Relaxed crystal structures

ThZr2Ge2N (Pmmn), relaxed in r2SCAN:
{"group": "Pmmn", "origin": 2, "cell": {"a": 3.765, "b": 3.782, "c": 15.375}, "sites": [["Th", "2a", 0.25, 0.25, 0.0807], ["N", "2a", 0.25, 0.25, 0.9189], ["Zr", "2a", 0.25, 0.25, 0.7691], ["Ge", "2a", 0.25, 0.25, 0.275], ["Ge", "2b", 0.25, 0.75, 0.3909], ["Zr", "2b", 0.25, 0.75, 0.5704]]}

Zr6GeN2Te (Pmmn), relaxed in r2SCAN:
{"group": "Pmmn", "origin": 2, "cell": {"a": 3.515, "b": 8.693, "c": 11.492}, "sites": [["Ge", "2a", 0.25, 0.25, 1.0016], ["Zr", "2b", 0.25, 0.75, 0.182], ["Zr", "4e", 0.25, 0.95, 0.8858], ["N", "4e", 0.25, -0.0039, 0.2432], ["Zr", "2a", 0.25, 0.25, 0.2842], ["Zr", "4e", 0.25, 0.447, 0.6317], ["Te", "2b", 0.25, 0.75, 0.5113]]}

Zr25Ge6N8Te4 (C2/m), relaxed in r2SCAN:
{"group": "C2/m", "cell": {"a": 52.167, "b": 3.544, "c": 8.619, "beta": 91.66}, "sites": [["Zr", "2a", 0, 0, 0], ["Te", "4i", 0.53, 0, 0.2109], ["Te", "4i", 0.0354, 0, 0.7136], ["Zr", "4i", 0.0635, 0, 0.0181], ["Zr", "4i", 0.0641, 0, 0.4126], ["Zr", "4i", 0.5798, 0, 0.7198], ["N", "4i", 0.5895, 0, 0.468], ["N", "4i", 0.5896, 0, 0.9745], ["Zr", "4i", 0.6037, 0, 0.2232], ["Zr", "4i", 0.118, 0, 0.5266], ["Zr", "4i", 0.1181, 0, 0.9268], ["Ge", "4i", 0.1438, 0, 0.231], ["Ge", "4i", 0.6434, 0, 0.7314], ["Zr", "4i", 0.6691, 0, 0.0374], ["Zr", "4i", 0.6692, 0, 0.4332], ["Zr", "4i", 0.1839, 0, 0.7384], ["N", "4i", 0.1968, 0, 0.4908], ["N", "4i", 0.1967, 0, 0.9897], ["Zr", "4i", 0.2091, 0, 0.2422], ["Zr", "4i", 0.7241, 0, 0.5481], ["Zr", "4i", 0.7243, 0, 0.9428], ["Ge", "4i", 0.2506, 0, 0.7499]]}

ScZr5GeN2Te (Pmmn), relaxed in PBEsol:
{"group": "Pmmn", "origin": 2, "cell": {"a": 3.457, "b": 8.639, "c": 11.392}, "sites": [["Ge", "2a", 0.25, 0.25, 0.0007], ["Zr", "2b", 0.25, 0.75, 0.185], ["Zr", "4e", 0.25, 0.951, 0.8831], ["N", "4e", 0.25, -0.0013, 0.2437], ["Sc", "2a", 0.25, 0.25, 0.2856], ["Zr", "4e", 0.25, 0.4474, 0.6318], ["Te", "2b", 0.25, 0.75, 0.5114]]}

Zr6GeBiN2 (Pmmn), relaxed in PBEsol:
{"group": "Pmmn", "origin": 2, "cell": {"a": 3.474, "b": 8.666, "c": 11.619}, "sites": [["Ge", "2a", 0.25, 0.25, 0.0024], ["Zr", "2b", 0.25, 0.75, 0.1794], ["Zr", "4e", 0.25, 0.9506, 0.8866], ["N", "4e", 0.25, -0.0035, 0.2386], ["Zr", "2a", 0.25, 0.25, 0.2791], ["Zr", "4e", 0.25, 0.4476, 0.6413], ["Bi", "2b", 0.25, 0.75, 0.5112]]}

ThZr5GeN2Te (Pmmn), relaxed in r2SCAN:
{"group": "Pmmn", "origin": 2, "cell": {"a": 3.586, "b": 8.977, "c": 11.763}, "sites": [["Ge", "2a", 0.25, 0.25, 1.0051], ["Zr", "2b", 0.25, 0.75, 0.175], ["Zr", "4e", 0.25, 0.9562, 0.89], ["N", "4e", 0.25, -0.0168, 0.2378], ["Th", "2a", 0.25, 0.25, 0.2854], ["Zr", "4e", 0.25, 0.4397, 0.6418], ["Te", "2b", 0.25, 0.75, 0.495]]}

YZr5GeN2Te (Pmmn), relaxed in r2SCAN:
{"group": "Pmmn", "origin": 2, "cell": {"a": 3.551, "b": 8.87, "c": 11.532}, "sites": [["Ge", "2a", 0.25, 0.25, 1.0049], ["Zr", "2b", 0.25, 0.75, 0.1797], ["Zr", "4e", 0.25, 0.9561, 0.8856], ["N", "4e", 0.25, -0.0117, 0.242], ["Y", "2a", 0.25, 0.25, 0.2871], ["Zr", "4e", 0.25, 0.4443, 0.6348], ["Te", "2b", 0.25, 0.75, 0.5047]]}

Zr5TiGeN2Te (Pmmn), relaxed in PBEsol:
{"group": "Pmmn", "origin": 2, "cell": {"a": 3.427, "b": 8.464, "c": 11.429}, "sites": [["Ge", "2a", 0.25, 0.25, -0.0038], ["Zr", "2b", 0.25, 0.75, 0.187], ["Zr", "4e", 0.25, 0.9453, 0.8824], ["N", "4e", 0.25, 0.0067, 0.2446], ["Ti", "2a", 0.25, 0.25, 0.2839], ["Zr", "4e", 0.25, 0.4485, 0.6312], ["Te", "2b", 0.25, 0.75, 0.5173]]}

Zr11TiGe2N4Te2 (Pmm2), relaxed in r2SCAN:
{"group": "Pmm2", "cell": {"a": 3.501, "b": 8.6, "c": 11.492}, "sites": [["Ge", "1a", 0, 0, 0.998], ["Ge", "1d", 0.5, 0.5, 0.9983], ["Zr", "1b", 0, 0.5, 0.1816], ["Zr", "1c", 0.5, 0, 0.8157], ["Zr", "2g", 0, 0.6987, 0.8829], ["Zr", "2h", 0.5, 0.8041, 0.1134], ["N", "2g", 0, 0.7562, 0.2411], ["N", "2h", 0.5, 0.7536, 0.7531], ["Ti", "1a", 0, 0, 0.2768], ["Zr", "1d", 0.5, 0.5, 0.7103], ["Zr", "2g", 0, 0.1936, 0.628], ["Zr", "2h", 0.5, 0.2998, 0.3642], ["Te", "1b", 0, 0.5, 0.506], ["Te", "1c", 0.5, 0, 0.4766]]}

Zr6GeN2Te (Pmmn), relaxed in PBEsol:
{"group": "Pmmn", "origin": 2, "cell": {"a": 3.469, "b": 8.649, "c": 11.386}, "sites": [["Ge", "2a", 0.25, 0.25, 0.0014], ["Zr", "2b", 0.25, 0.75, 0.1842], ["Zr", "4e", 0.25, 0.9506, 0.8851], ["N", "4e", 0.25, -0.0032, 0.2427], ["Zr", "2a", 0.25, 0.25, 0.2843], ["Zr", "4e", 0.25, 0.4481, 0.6316], ["Te", "2b", 0.25, 0.75, 0.5104]]}

Zr12Ge2N4PoTe (Pmm2), relaxed in r2SCAN:
{"group": "Pmm2", "cell": {"a": 3.523, "b": 8.702, "c": 11.61}, "sites": [["Ge", "1a", 0, 0, 0.002], ["Ge", "1d", 0.5, 0.5, 0.9961], ["Zr", "1b", 0, 0.5, 0.1776], ["Zr", "1c", 0.5, 0, 0.82], ["Zr", "2g", 0, 0.7, 0.8864], ["Zr", "2h", 0.5, 0.7995, 0.1122], ["N", "2g", 0, 0.7453, 0.2402], ["N", "2h", 0.5, 0.7542, 0.7585], ["Zr", "1a", 0, 0, 0.2764], ["Zr", "1d", 0.5, 0.5, 0.7182], ["Zr", "2g", 0, 0.1999, 0.6368], ["Zr", "2h", 0.5, 0.3093, 0.363], ["Te", "1b", 0, 0.5, 0.5134], ["Po", "1c", 0.5, 0, 0.4867]]}

LiZr30Ge8N10Te4 (P2/m), relaxed in r2SCAN:
{"group": "P2/m", "cell": {"a": 32.204, "b": 3.53, "c": 8.608, "beta": 92.43}, "sites": [["Li", "1a", 0, 0, 0], ["Te", "2n", 0.0548, 0.5, 0.1753], ["Te", "2m", 0.0642, 0, 0.6851], ["Zr", "2m", 0.1113, 0, -0.0049], ["Zr", "2m", 0.1101, 0, 0.3815], ["Zr", "2n", 0.1358, 0.5, 0.6928], ["N", "2n", 0.1519, 0.5, 0.4404], ["N", "2n", 0.153, 0.5, 0.9487], ["Zr", "2n", 0.1763, 0.5, 0.1993], ["Zr", "2m", 0.1987, 0, 0.5034], ["Zr", "2m", 0.1994, 0, 0.9012], ["Ge", "2m", 0.2412, 0, 0.2093], ["Ge", "2n", 0.2405, 0.5, 0.7084], ["Zr", "2n", 0.2821, 0.5, 0.0175], ["Zr", "2n", 0.282, 0.5, 0.4137], ["Zr", "2m", 0.3062, 0, 0.7194], ["N", "2m", 0.3269, 0, 0.4731], ["N", "2m", 0.327, 0, 0.9722], ["Zr", "2m", 0.347, 0, 0.2259], ["Zr", "2n", 0.3716, 0.5, 0.5324], ["Zr", "2n", 0.3716, 0.5, 0.927], ["Ge", "2m", 0.4143, 0, 0.7364], ["Ge", "2n", 0.4126, 0.5, 0.2362], ["Zr", "2m", 0.4552, 0, 0.0447], ["Zr", "2m", 0.4552, 0, 0.4411], ["Zr", "2n", 0.4797, 0.5, 0.7468], ["N", "1h", 0.5, 0.5, 0.5], ["N", "1e", 0.5, 0.5, 0]]}

KZr30Ge8N10Te4 (P2/m), relaxed in r2SCAN:
{"group": "P2/m", "cell": {"a": 33.434, "b": 3.532, "c": 8.61, "beta": 90.79}, "sites": [["K", "1a", 0, 0, 0], ["Te", "2n", 0.0716, 0.5, 0.2262], ["Te", "2m", 0.0809, 0, 0.7289], ["Zr", "2m", 0.1258, 0, 0.038], ["Zr", "2m", 0.1251, 0, 0.4215], ["Zr", "2n", 0.1497, 0.5, 0.7314], ["N", "2n", 0.1653, 0.5, 0.4775], ["N", "2n", 0.1659, 0.5, 0.9859], ["Zr", "2n", 0.1887, 0.5, 0.2336], ["Zr", "2m", 0.2102, 0, 0.5354], ["Zr", "2m", 0.2106, 0, 0.9334], ["Ge", "2m", 0.2511, 0, 0.2368], ["Ge", "2n", 0.2503, 0.5, 0.7362], ["Zr", "2n", 0.2903, 0.5, 0.0406], ["Zr", "2n", 0.2903, 0.5, 0.437], ["Zr", "2m", 0.3136, 0, 0.7401], ["N", "2m", 0.3335, 0, 0.4916], ["N", "2m", 0.3336, 0, 0.9906], ["Zr", "2m", 0.3528, 0, 0.2422], ["Zr", "2n", 0.3764, 0.5, 0.5461], ["Zr", "2n", 0.3764, 0.5, 0.9407], ["Ge", "2m", 0.4175, 0, 0.7456], ["Ge", "2n", 0.4159, 0.5, 0.2455], ["Zr", "2m", 0.4569, 0, 0.0494], ["Zr", "2m", 0.4569, 0, 0.446], ["Zr", "2n", 0.4805, 0.5, 0.749], ["N", "1h", 0.5, 0.5, 0.5], ["N", "1e", 0.5, 0.5, 0]]}

KZr30Ge6Si2N10Te4 (P2/m), relaxed in r2SCAN:
{"group": "P2/m", "cell": {"a": 33.409, "b": 3.528, "c": 8.602, "beta": 90.78}, "sites": [["K", "1a", 0, 0, 0], ["Te", "2n", 0.0717, 0.5, 0.2265], ["Te", "2m", 0.081, 0, 0.7291], ["Zr", "2m", 0.126, 0, 0.0382], ["Zr", "2m", 0.1253, 0, 0.4217], ["Zr", "2n", 0.1499, 0.5, 0.7316], ["N", "2n", 0.1656, 0.5, 0.4778], ["N", "2n", 0.1662, 0.5, 0.9861], ["Zr", "2n", 0.1889, 0.5, 0.2338], ["Zr", "2m", 0.2105, 0, 0.5356], ["Zr", "2m", 0.2109, 0, 0.9336], ["Ge", "2m", 0.2514, 0, 0.237], ["Ge", "2n", 0.2508, 0.5, 0.7364], ["Zr", "2n", 0.2909, 0.5, 0.041], ["Zr", "2n", 0.2908, 0.5, 0.4369], ["Zr", "2m", 0.3143, 0, 0.7402], ["N", "2m", 0.334, 0, 0.4914], ["N", "2m", 0.334, 0, 0.9911], ["Zr", "2m", 0.3541, 0, 0.2423], ["Zr", "2n", 0.3771, 0.5, 0.5444], ["Zr", "2n", 0.3771, 0.5, 0.9427], ["Ge", "2m", 0.4177, 0, 0.7456], ["Si", "2n", 0.416, 0.5, 0.2456], ["Zr", "2m", 0.4567, 0, 0.0519], ["Zr", "2m", 0.4567, 0, 0.4435], ["Zr", "2n", 0.4808, 0.5, 0.749], ["N", "1h", 0.5, 0.5, 0.5], ["N", "1e", 0.5, 0.5, 0]]}

KZr30Ge6Si2N10Te4 (Amm2), relaxed in r2SCAN:
{"group": "Amm2", "cell": {"a": 3.527, "b": 66.416, "c": 8.605}, "sites": [["K", "2b", 0.5, 0, -0.0017], ["Te", "4e", 0.5, 0.0347, 0.692], ["Te", "4d", 0, 0.0393, 0.1917], ["Zr", "4d", 0, 0.0616, 0.5009], ["Zr", "4d", 0, 0.0618, 0.8833], ["Zr", "4e", 0.5, 0.0739, 0.1916], ["N", "4e", 0.5, 0.082, 0.9378], ["N", "4e", 0.5, 0.0818, 0.4461], ["Zr", "4e", 0.5, 0.0934, 0.6917], ["Zr", "4d", 0, 0.1045, 0.9928], ["Zr", "4d", 0, 0.1044, 0.3908], ["Ge", "4d", 0, 0.1248, 0.6917], ["Ge", "4e", 0.5, 0.1247, 0.192], ["Zr", "4e", 0.5, 0.1447, 0.494], ["Zr", "4e", 0.5, 0.1448, 0.8895], ["Zr", "4d", 0, 0.1566, 0.1917], ["N", "4d", 0, 0.1665, 0.9418], ["N", "4d", 0, 0.1665, 0.4418], ["Zr", "4d", 0, 0.1766, 0.6918], ["Zr", "4e", 0.5, 0.1882, 0.9929], ["Zr", "4e", 0.5, 0.1882, 0.3906], ["Ge", "4d", 0, 0.2086, 0.1918], ["Si", "4e", 0.5, 0.2077, 0.6917], ["Zr", "4d", 0, 0.2282, 0.4963], ["Zr", "4d", 0, 0.2282, 0.8872], ["Zr", "4e", 0.5, 0.2403, 0.1917], ["N", "4e", 0.5, 0.25, 0.4417]]}
